Relaxed structures from a DFT study of SiMe3(NEt2) adsorbed on Si(100)-(2×1), with one Cl on each dimer atom

They can include metastable forms and reference structures, such as a clean host or a free molecule. Learned potentials proposed many of the starting structures, and made any amorphous part.

A slab (C7Cl8H35NSi57), relaxed in r2SCAN+rVV10 with the first 32 atoms held:
108
Lattice="10.8715 0 0 0 10.8715 0 0 0 32" pbc="T T F"
H 0.805 0.805 5.004
H 6.24 0.804 5
H 1.913 1.913 5.004
H 7.35 1.914 5
H 3.523 3.523 5.004
H 8.958 3.522 5
H 4.63 4.63 5.004
H 10.068 4.632 5
H 0.804 6.24 5
H 6.241 6.241 5.004
H 7.348 7.348 5.004
H 1.914 7.35 5
H 3.522 8.958 5
H 8.959 8.959 5.004
H 4.632 10.068 5
H 10.066 10.066 5.004
Si 0 0 5.927
Si 5.436 0 5.927
Si 2.718 2.718 5.927
Si 8.154 2.718 5.927
Si 0 5.436 5.927
Si 5.436 5.436 5.927
Si 2.718 8.154 5.927
Si 8.154 8.154 5.927
Si 4.077 1.359 7.286
Si 9.513 1.359 7.286
Si 1.359 4.077 7.286
Si 6.795 4.077 7.286
Si 4.077 6.795 7.286
Si 9.513 6.795 7.286
Si 1.359 9.513 7.286
Si 6.795 9.513 7.286
Si 8.132 0.022 8.644
Si 5.457 2.697 8.642
Si 10.85 2.74 8.642
Si 8.177 5.414 8.642
Si 2.696 5.458 8.644
Si 0.022 8.132 8.642
Si 5.414 8.175 8.642
Si 2.74 10.85 8.642
Si 1.359 1.359 9.921
Si 4.077 4.076 9.924
Si 6.796 6.795 9.919
Si 9.514 9.512 9.923
Si 6.794 1.361 10.077
Si 9.514 4.077 10.076
Si 1.357 6.795 10.078
Si 4.076 9.512 10.075
Si 0.001 0 11.244
Si 2.715 2.717 11.245
Si 5.439 5.437 11.241
Si 8.154 8.152 11.243
Si 5.434 -0.001 11.471
Si 8.155 2.72 11.472
Si 10.87 5.436 11.476
Si 2.717 8.155 11.473
Si 9.577 1.293 12.721
Si 4.007 1.419 12.723
Si 1.426 4.014 12.727
Si 6.733 4.145 12.724
Si 4.143 6.728 12.718
Si 9.442 6.858 12.728
Si 6.86 9.448 12.72
Si 1.294 9.58 12.727
Si 2.21 0.506 13.946
Si 0.499 2.217 13.934
Si 4.936 3.215 13.924
Si 3.231 4.93 13.934
Si 7.642 5.944 13.947
Si 5.933 7.657 13.932
Si 10.367 8.657 13.933
Si 8.657 10.368 13.935
Cl 2.688 0.019 15.89
Cl 5.442 2.692 15.852
Cl 10.854 2.723 15.864
Cl 2.792 5.414 15.885
Cl 8.125 5.459 15.889
Cl 5.42 8.183 15.856
Cl 10.866 8.161 15.867
Cl 8.167 10.858 15.874
H 0.218 5.453 17.376
H 2.413 7.762 17.716
H 1.757 3.592 18.009
H 5.245 4.658 18.037
H 4.916 6.384 18.163
H 3.44 3.226 18.278
C 0.011 5.589 18.439
H 10.09 6.338 18.525
C 5.158 5.489 18.739
C 2.536 3.6 18.775
H 10.484 4.648 18.827
C 2.135 7.806 18.772
H 1.373 8.582 18.888
N 2.765 4.972 19.201
H 6.134 5.634 19.211
H 3.016 8.133 19.332
Si 1.515 6.151 19.397
H 2.027 1.629 19.527
C 4.079 5.221 19.782
C 2.14 2.65 19.902
H 1.191 2.957 20.347
H 4.376 4.373 20.413
H 4.016 6.081 20.459
H 2.891 2.636 20.694
C 1.027 6.378 21.195
H 0.278 7.166 21.305
H 0.608 5.457 21.609
H 1.885 6.656 21.813

A slab (C7Cl8H35NSi57), relaxed in r2SCAN+rVV10 with the first 32 atoms held:
108
Lattice="10.8715 0 0 0 10.8715 0 0 0 32" pbc="T T F"
H 0.805 0.805 5.004
H 6.24 0.804 5
H 1.913 1.913 5.004
H 7.35 1.914 5
H 3.523 3.523 5.004
H 8.958 3.522 5
H 4.63 4.63 5.004
H 10.068 4.632 5
H 0.804 6.24 5
H 6.241 6.241 5.004
H 7.348 7.348 5.004
H 1.914 7.35 5
H 3.522 8.958 5
H 8.959 8.959 5.004
H 4.632 10.068 5
H 10.066 10.066 5.004
Si 0 0 5.927
Si 5.436 0 5.927
Si 2.718 2.718 5.927
Si 8.154 2.718 5.927
Si 0 5.436 5.927
Si 5.436 5.436 5.927
Si 2.718 8.154 5.927
Si 8.154 8.154 5.927
Si 4.077 1.359 7.286
Si 9.513 1.359 7.286
Si 1.359 4.077 7.286
Si 6.795 4.077 7.286
Si 4.077 6.795 7.286
Si 9.513 6.795 7.286
Si 1.359 9.513 7.286
Si 6.795 9.513 7.286
Si 8.132 0.022 8.644
Si 5.457 2.697 8.643
Si 10.849 2.74 8.643
Si 8.175 5.415 8.642
Si 2.697 5.457 8.644
Si 0.022 8.132 8.643
Si 5.414 8.176 8.643
Si 2.74 10.849 8.642
Si 1.359 1.359 9.919
Si 4.078 4.077 9.925
Si 6.795 6.795 9.923
Si 9.514 9.512 9.922
Si 6.794 1.361 10.078
Si 9.511 4.078 10.076
Si 1.359 6.795 10.078
Si 4.076 9.513 10.077
Si 0.001 0.002 11.243
Si 2.718 2.715 11.243
Si 5.436 5.437 11.248
Si 8.155 8.153 11.244
Si 5.434 0.001 11.473
Si 8.152 2.721 11.475
Si -0.001 5.436 11.473
Si 2.719 8.154 11.474
Si 9.578 1.296 12.722
Si 4.011 1.424 12.727
Si 1.424 4.009 12.719
Si 6.73 4.145 12.731
Si 4.14 6.729 12.728
Si 9.447 6.86 12.727
Si 6.859 9.448 12.72
Si 1.295 9.581 12.724
Si 2.215 0.504 13.943
Si 0.504 2.214 13.936
Si 4.929 3.225 13.938
Si 3.214 4.932 13.937
Si 7.652 5.942 13.946
Si 5.94 7.653 13.935
Si 10.365 8.665 13.93
Si 8.654 10.372 13.933
Cl 2.704 0.015 15.884
Cl 0.004 2.707 15.872
Cl 5.423 2.727 15.876
Cl 2.688 5.405 15.87
Cl 8.156 5.458 15.883
Cl 5.443 8.167 15.868
Cl 10.864 8.191 15.872
Cl 8.158 10.868 15.869
H 5.191 5.457 17.507
H 0.148 6.113 17.808
H 3.021 3.153 17.918
H 3.599 7.348 17.912
H 1.9 7.712 18.074
H 0.522 4.432 18.177
C 0.21 5.381 18.615
C 5.348 5.408 18.585
C 2.784 7.387 18.639
H 6.137 4.673 18.768
H 5.728 6.379 18.914
C 3.237 3.198 18.988
H 10.081 5.259 19.037
H 4.004 2.451 19.209
N 2.548 6.048 19.155
H 3.229 9.418 19.265
H 2.331 2.898 19.523
Si 3.802 4.907 19.507
C 1.208 5.82 19.682
C 3.113 8.425 19.708
H 0.844 6.728 20.18
H 4.045 8.169 20.218
H 1.251 5.055 20.465
H 2.325 8.484 20.461
C 4.191 4.838 21.342
H 4.941 4.073 21.558
H 4.576 5.795 21.702
H 3.304 4.597 21.934

A slab (C7Cl8H35NSi57), relaxed in r2SCAN+rVV10 with the first 32 atoms held:
108
Lattice="10.8715 0 0 0 10.8715 0 0 0 32" pbc="T T F"
H 0.805 0.805 5.004
H 6.24 0.804 5
H 1.913 1.913 5.004
H 7.35 1.914 5
H 3.523 3.523 5.004
H 8.958 3.522 5
H 4.63 4.63 5.004
H 10.068 4.632 5
H 0.804 6.24 5
H 6.241 6.241 5.004
H 7.348 7.348 5.004
H 1.914 7.35 5
H 3.522 8.958 5
H 8.959 8.959 5.004
H 4.632 10.068 5
H 10.066 10.066 5.004
Si 0 0 5.927
Si 5.436 0 5.927
Si 2.718 2.718 5.927
Si 8.154 2.718 5.927
Si 0 5.436 5.927
Si 5.436 5.436 5.927
Si 2.718 8.154 5.927
Si 8.154 8.154 5.927
Si 4.077 1.359 7.286
Si 9.513 1.359 7.286
Si 1.359 4.077 7.286
Si 6.795 4.077 7.286
Si 4.077 6.795 7.286
Si 9.513 6.795 7.286
Si 1.359 9.513 7.286
Si 6.795 9.513 7.286
Si 8.132 0.022 8.643
Si 5.457 2.697 8.643
Si 10.849 2.741 8.643
Si 8.175 5.415 8.643
Si 2.696 5.458 8.643
Si 0.022 8.133 8.643
Si 5.415 8.175 8.644
Si 2.739 10.85 8.643
Si 1.358 1.359 9.922
Si 4.078 4.079 9.923
Si 6.796 6.795 9.925
Si 9.512 9.512 9.922
Si 6.795 1.361 10.077
Si 9.512 4.079 10.079
Si 1.358 6.796 10.077
Si 4.077 9.513 10.077
Si 10.87 0.001 11.244
Si 2.718 2.719 11.242
Si 5.436 5.437 11.248
Si 8.156 8.154 11.247
Si 5.436 0.002 11.473
Si 8.152 2.72 11.476
Si 10.87 5.439 11.476
Si 2.717 8.155 11.474
Si 9.576 1.294 12.726
Si 4.012 1.427 12.723
Si 1.424 4.013 12.722
Si 6.729 4.144 12.731
Si 4.141 6.732 12.726
Si 9.448 6.862 12.733
Si 6.862 9.45 12.723
Si 1.291 9.579 12.724
Si 2.211 0.508 13.929
Si 0.501 2.218 13.937
Si 4.93 3.223 13.942
Si 3.22 4.933 13.935
Si 7.648 5.944 13.944
Si 5.939 7.655 13.937
Si 10.368 8.663 13.945
Si 8.654 10.371 13.942
Cl 2.708 0.018 15.868
Cl 0.006 2.712 15.873
Cl 5.417 2.717 15.877
Cl 2.712 5.432 15.869
Cl 8.13 5.462 15.887
Cl 0.005 8.178 15.883
Cl 5.455 8.157 15.873
Cl 8.14 10.87 15.871
H 5.115 10.67 17.485
H 2.99 8.618 17.84
H 3.702 7.041 18.047
H 1.267 6.872 18.373
H 5.858 6.557 18.485
C 5.484 10.812 18.503
C 3.196 7.847 18.592
H 6.473 10.349 18.56
H 5.611 1.017 18.657
H 2.125 10.657 18.756
C 1.876 7.331 19.157
H 6.804 7.81 19.289
C 6.143 6.958 19.46
H 2.799 1.155 19.629
H 1.306 8.146 19.606
N 4.087 8.381 19.614
C 2.671 0.07 19.658
Si 4.329 10.083 19.793
H 2.051 6.578 19.927
H 6.71 6.185 19.985
C 4.917 7.379 20.268
H 4.304 6.495 20.485
H 2.037 10.7 20.515
H 5.239 7.765 21.239
C 5.081 10.409 21.474
H 5.138 0.616 21.643
H 6.097 10.017 21.559
H 4.482 9.978 22.278

The free adsorbate (C7H19NSi), relaxed in r2SCAN+rVV10:
28
C7H19NSi
Si -0.84 0.816 0.022
C -0.231 2.473 -0.602
H 0 2.434 -1.669
H 0.673 2.793 -0.08
H -0.985 3.25 -0.447
C -2.334 0.264 -0.955
H -2.11 0.151 -2.018
H -2.735 -0.684 -0.592
H -3.128 1.008 -0.862
C -1.333 1.035 1.819
H -1.753 0.114 2.23
H -2.081 1.824 1.934
H -0.475 1.309 2.439
C 2.803 0.153 -0.657
C 1.729 -0.102 0.395
N 0.413 -0.356 -0.177
C 0.186 -1.727 -0.604
C -0.23 -2.668 0.525
H 3.779 0.307 -0.192
H 2.888 -0.691 -1.343
H 2.554 1.039 -1.244
H 2.03 -0.942 1.036
H 1.67 0.765 1.062
H -0.581 -1.736 -1.382
H 1.098 -2.108 -1.079
H -1.186 -2.358 0.951
H -0.334 -3.694 0.163
H 0.509 -2.67 1.328
